Relaxed surfaces of RuO2 (Pa-3)

Miller indices refer to the conventional cell with roughly a = 4.8 Å. A slab's termination, or an adsorbate's site, needn't be the most stable one. Unless it was free, the lattice is the bulk crystal's, which may come from another functional.

A (210) slab (40 O and 20 Ru atoms, net moment 0.1 μB), relaxed in r2SCAN:
60
Lattice="4.8553 0 0 0 10.8261 0 0 0 25.2571" pbc="T T F"
O 1.223 0.671 7.84
O 3.676 0.957 7.998
O 4.026 6.583 8.042
O 4.324 4.041 8.099
O 3.078 9.335 8.122
Ru 0.091 2.4 8.393
O 1.583 5.854 8.42
Ru 2.48 7.469 8.379
Ru 4.845 10.198 8.384
O 0.768 8.411 8.632
O 1.787 3.09 8.689
Ru 2.34 0.018 9.281
Ru 4.854 5.44 9.311
O 4.145 2.357 10.148
O 3.139 7.682 10.174
O 4.14 10.52 10.229
O 3.154 5.093 10.347
Ru 2.429 3.27 10.448
Ru 0.012 8.612 10.464
O 1.688 1.428 10.566
O 0.704 6.813 10.63
O 0.737 4.24 10.805
O 1.694 9.662 10.761
Ru 0.043 1.119 11.554
Ru 2.423 6.486 11.571
O 3.169 3.367 12.335
O 4.141 8.786 12.286
O 3.179 0.778 12.48
O 4.128 6.17 12.532
Ru 0.01 4.328 12.649
Ru 2.438 9.77 12.608
O 1.701 7.927 12.725
O 0.751 2.494 12.777
O 0.741 10.73 12.922
O 1.713 5.312 12.971
Ru 2.471 2.152 13.703
Ru 4.851 7.612 13.686
O 4.121 4.435 14.496
O 3.165 9.858 14.452
O 3.132 7.285 14.627
O 4.116 1.844 14.692
Ru 0.001 0.002 14.809
Ru 2.439 5.486 14.793
O 0.727 9.004 14.91
O 1.712 3.577 15.028
O 1.717 0.915 15.109
O 0.711 6.416 15.083
Ru 2.427 8.657 15.946
Ru 4.768 3.254 15.976
O 4.215 0.182 16.568
O 3.196 5.687 16.625
O 4.011 8.244 16.837
Ru 2.518 0.871 16.864
Ru 2.418 3.9 16.873
Ru 0.052 6.628 16.878
O 0.65 4.763 17.135
O 1.599 7.515 17.215
O 1.896 10.057 17.158
O 1.248 2.314 17.26
O 3.65 2.6 17.417

A (201) slab (40 O and 20 Ru atoms), relaxed in r2SCAN:
60
Lattice="4.8399 0 0 0 10.8536 0 0 0 24.8322" pbc="T T F"
O 0.951 1.051 7.243
O 4.469 3.744 7.218
O 1.077 6.792 7.344
Ru 2.416 0.022 7.628
Ru 4.762 5.431 7.754
O 3.98 9.95 7.932
O 1.721 3.184 8.439
Ru 0.085 2.229 8.503
O 3.059 5.704 8.54
Ru 2.34 7.563 8.641
O 1.579 9.354 8.603
O 3.169 1.273 8.9
O 0.667 5.305 9.49
O 4.078 7.895 9.546
Ru 4.783 9.778 9.634
Ru 2.394 4.279 9.747
O 0.712 0.768 9.781
O 4.098 3.351 10.008
O 1.669 7.499 10.464
O 3.118 10.096 10.641
Ru 2.398 1.089 10.777
Ru 4.79 6.533 10.823
O 1.666 2.921 10.95
O 3.131 5.556 11.143
O 0.692 9.674 11.533
O 4.079 1.4 11.755
Ru 4.807 3.254 11.871
Ru 2.394 8.712 11.872
O 0.697 5.114 12.004
O 4.085 7.748 12.215
O 1.665 0.956 12.617
O 3.117 3.59 12.828
Ru 2.387 5.45 12.961
Ru 4.814 10.845 12.96
O 1.659 7.303 13.076
O 3.112 9.884 13.299
O 0.711 3.148 13.688
O 4.086 5.782 13.882
Ru 2.37 2.171 14.009
Ru 4.818 7.615 14.054
O 0.698 9.461 14.19
O 4.09 1.205 14.368
O 1.678 5.353 14.823
Ru 4.814 4.424 15.085
O 3.132 7.935 15.051
Ru 2.363 9.78 15.198
O 1.658 0.809 15.286
O 3.087 3.399 15.342
O 0.75 7.43 15.932
Ru 4.761 1.141 16.19
O 3.999 10.203 16.229
O 0.64 3 16.291
Ru 2.505 6.475 16.329
O 4.141 5.52 16.393
O 1.56 9.607 16.9
Ru 2.343 3.273 17.078
Ru 4.836 8.682 17.204
O 3.498 1.912 17.488
O 2.05 4.96 17.614
O 3.371 7.653 17.589

A (111) slab with F added as an adsorbate (1 F, 32 O and 16 Ru atoms), relaxed in r2SCAN with the first 24 atoms held:
49
Lattice="6.8505 0 0 -3.4194 5.9419 0 0 0 24.7893" pbc="T T F"
O 4.196 3.538 6.038
O 4.381 0.553 6.052
O 1.692 1.889 6.06
O 0.005 0.005 6.791
Ru 3.427 1.991 6.862
O -0.013 3.985 6.938
Ru 0.063 1.972 6.995
Ru -1.765 4.916 7.006
Ru 1.695 5.034 6.999
O 5.159 2.162 7.938
O 2.398 3.433 7.941
O 2.696 0.398 7.953
O 0.686 1.61 8.764
O -2.4 4.549 8.772
O 1.704 5.766 8.773
O -0.005 3.978 9.589
Ru -0.01 0.016 9.745
Ru 3.388 0.025 9.74
Ru 1.717 3.01 9.741
Ru 5.138 2.966 9.743
O 3.412 2.005 9.882
O 1.687 0.221 10.726
O 5.808 1.402 10.729
O 2.739 4.383 10.733
O 1.02 2.604 11.562
O -1.708 3.782 11.57
O 0.674 5.562 11.556
O 3.415 1.996 12.408
Ru 1.688 1.038 12.541
Ru 0.004 3.988 12.547
Ru 3.429 3.981 12.547
Ru 5.114 0.991 12.552
O 6.833 0.028 12.695
O -0.706 2.395 13.522
O 1.704 4.2 13.535
O -1.037 5.398 13.511
O 1.66 1.847 14.328
O 4.135 3.604 14.316
O 4.434 0.577 14.376
O -0.002 0.025 15.317
Ru -0.09 2.044 15.295
Ru -1.687 5.039 15.276
Ru 3.406 2.009 15.406
Ru 1.713 4.94 15.413
O -0.031 4.02 15.517
O 2.565 0.511 16.212
O 5.134 2.18 16.19
O 2.474 3.418 16.208
F 1.509 5.658 17.132
